Relaxed surfaces of TaB2 (P6/mmm)

Miller indices refer to the conventional cell with roughly a = 3.1 Å, c = 3.3 Å. A slab's termination, or an adsorbate's site, needn't be the most stable one. Unless it was free, the lattice is the bulk crystal's, which may come from another functional.

A (0001) slab (10 B and 5 Ta atoms), relaxed in r2SCAN+rVV10 with the first 6 atoms held:
15
Lattice="3.0872 0 0 -1.5436 2.6736 0 0 0 29.7397" pbc="T T F"
B 1.544 0.891 12.397
B 0 1.782 12.397
Ta 0 0 14.045
B 1.544 0.891 15.694
B 0 1.782 15.694
Ta 0 0 17.343
Ta 0 0 7.581
B 1.544 0.891 9.076
B 0 1.782 9.076
Ta 0 0 10.735
B 1.544 0.891 18.989
B 0 1.782 18.989
Ta 0 0 20.589
B 1.544 0.891 22.241
B 0 1.782 22.241

A (10-11) slab (16 B and 8 Ta atoms), relaxed in r2SCAN+rVV10:
24
Lattice="3.0872 0 0 1.5436 4.2454 0 0 0 30.1299" pbc="T T F"
B 1.544 0.877 7.477
B 3.087 0.246 7.742
Ta 3.087 2.68 7.893
B 1.544 3.369 9.541
Ta 1.544 0.939 9.893
B 3.087 2.772 10.192
B 3.087 1.626 11.596
Ta 1.544 3.454 11.962
B 1.544 1.054 12.283
B 3.087 4.17 13.676
Ta 3.087 1.758 14.021
B 1.544 3.609 14.384
B 1.544 2.464 15.746
Ta 1.544 0.069 16.109
B 3.087 1.903 16.454
B 3.087 0.773 17.847
Ta 1.544 2.619 18.168
B 1.544 0.202 18.534
B 3.087 3.301 19.938
Ta 3.087 0.889 20.237
B 1.544 2.704 20.589
Ta 3.087 3.393 22.237
B 1.544 1.581 22.388
B 3.087 0.95 22.653

A (11-22) slab (40 B and 20 Ta atoms), relaxed in r2SCAN+rVV10:
60
Lattice="4.5173 0 0 0 10.6944 0 0 0 26.1687" pbc="T T F"
B 2.379 0.839 7.499
B 2.379 9.855 7.499
Ta 0.102 0 7.653
B 1.26 1.937 8.18
B 1.26 8.757 8.18
B 1.299 3.561 8.61
B 1.299 7.133 8.61
Ta 3.526 2.609 8.664
Ta 3.526 8.086 8.664
B 0.16 4.471 9.536
B 0.16 6.223 9.536
B 0.21 0.886 9.737
Ta 2.431 5.347 9.708
B 0.21 9.808 9.737
Ta 2.458 0 9.779
B 3.63 1.793 10.816
B 3.654 3.578 10.828
B 3.654 7.117 10.828
B 3.63 8.902 10.816
Ta 1.375 2.677 10.864
Ta 1.375 8.017 10.864
B 2.569 4.462 11.943
Ta 0.311 5.347 11.944
B 2.569 6.232 11.943
Ta 0.312 0 11.959
B 2.571 0.896 11.971
B 2.571 9.798 11.971
B 1.501 1.788 13.084
Ta 3.76 2.669 13.084
B 1.501 3.568 13.084
B 1.501 7.127 13.084
Ta 3.76 8.025 13.084
B 1.501 8.907 13.084
Ta 2.69 0 14.21
B 0.432 0.896 14.198
B 0.434 4.462 14.226
Ta 2.691 5.347 14.225
B 0.434 6.232 14.226
B 0.432 9.798 14.198
Ta 1.627 2.677 15.305
B 3.866 3.578 15.34
B 3.866 7.117 15.34
Ta 1.627 8.017 15.305
B 3.89 1.793 15.353
B 3.89 8.902 15.353
Ta 0.544 0 16.39
B 2.792 0.886 16.431
B 2.792 9.808 16.431
Ta 0.571 5.347 16.461
B 2.843 4.471 16.633
B 2.843 6.223 16.633
Ta 3.994 2.609 17.505
Ta 3.994 8.086 17.505
B 1.704 3.561 17.559
B 1.704 7.133 17.559
B 1.742 1.937 17.989
B 1.742 8.757 17.989
Ta 2.901 0 18.516
B 0.623 0.839 18.67
B 0.623 9.855 18.67

A (20-23) slab (52 B and 26 Ta atoms), relaxed in r2SCAN+rVV10:
78
Lattice="3.0872 0 0 0 20.7686 0 0 0 25.9377" pbc="T T F"
B 1.544 2.011 7.492
Ta 0 0.282 7.649
B 0 2.614 7.63
B 1.544 13.006 7.785
B 0 12.278 8.131
Ta 1.544 4.257 8.416
B 0 17.077 8.447
B 1.544 6.701 8.464
Ta 0 14.635 8.452
B 1.544 16.456 8.493
B 0 6.023 8.631
B 0 10.801 9.149
Ta 0 8.341 9.218
Ta 1.544 18.75 9.163
B 1.544 0.418 9.346
B 1.544 10.11 9.666
B 0 20.479 9.868
Ta 0 2.15 10.043
Ta 1.544 12.51 10.059
B 0 4.588 10.157
B 1.544 14.937 10.203
B 1.544 3.883 10.701
B 0 14.236 10.736
Ta 1.544 6.305 10.858
B 1.544 8.742 10.937
Ta 0 16.648 10.867
B 0 19.06 10.971
B 0 8.019 11.51
B 1.544 18.364 11.521
Ta 1.544 0.026 11.703
Ta 0 10.412 11.675
B 1.544 2.468 11.826
B 0 12.838 11.871
B 0 1.777 12.404
B 1.544 12.146 12.414
Ta 0 4.203 12.559
Ta 1.544 14.558 12.577
B 0 6.63 12.67
B 1.544 16.98 12.682
B 1.544 5.942 13.256
B 0 16.292 13.268
Ta 1.544 8.364 13.361
Ta 0 18.718 13.379
B 0 0.376 13.534
B 1.544 10.776 13.523
B 0 10.084 14.067
B 1.544 20.454 14.112
Ta 1.544 2.127 14.235
Ta 0 12.51 14.263
B 1.544 4.558 14.417
B 0 14.902 14.427
B 0 3.862 14.966
B 1.544 14.18 15.001
Ta 0 6.274 15.071
Ta 1.544 16.617 15.08
B 0 8.686 15.201
B 1.544 19.039 15.236
B 1.544 7.984 15.735
B 0 18.334 15.781
Ta 0 0.003 15.895
Ta 1.544 10.412 15.879
B 0 2.443 16.069
B 1.544 12.811 16.271
B 1.544 1.735 16.592
Ta 0 14.581 16.72
Ta 1.544 4.172 16.775
B 0 12.121 16.788
B 0 16.898 17.307
B 1.544 6.466 17.444
B 0 5.845 17.491
Ta 0 8.287 17.486
B 1.544 16.221 17.474
Ta 1.544 18.665 17.522
B 0 10.644 17.807
B 1.544 9.916 18.153
Ta 0 1.872 18.288
B 0 20.308 18.308
B 1.544 0.142 18.446
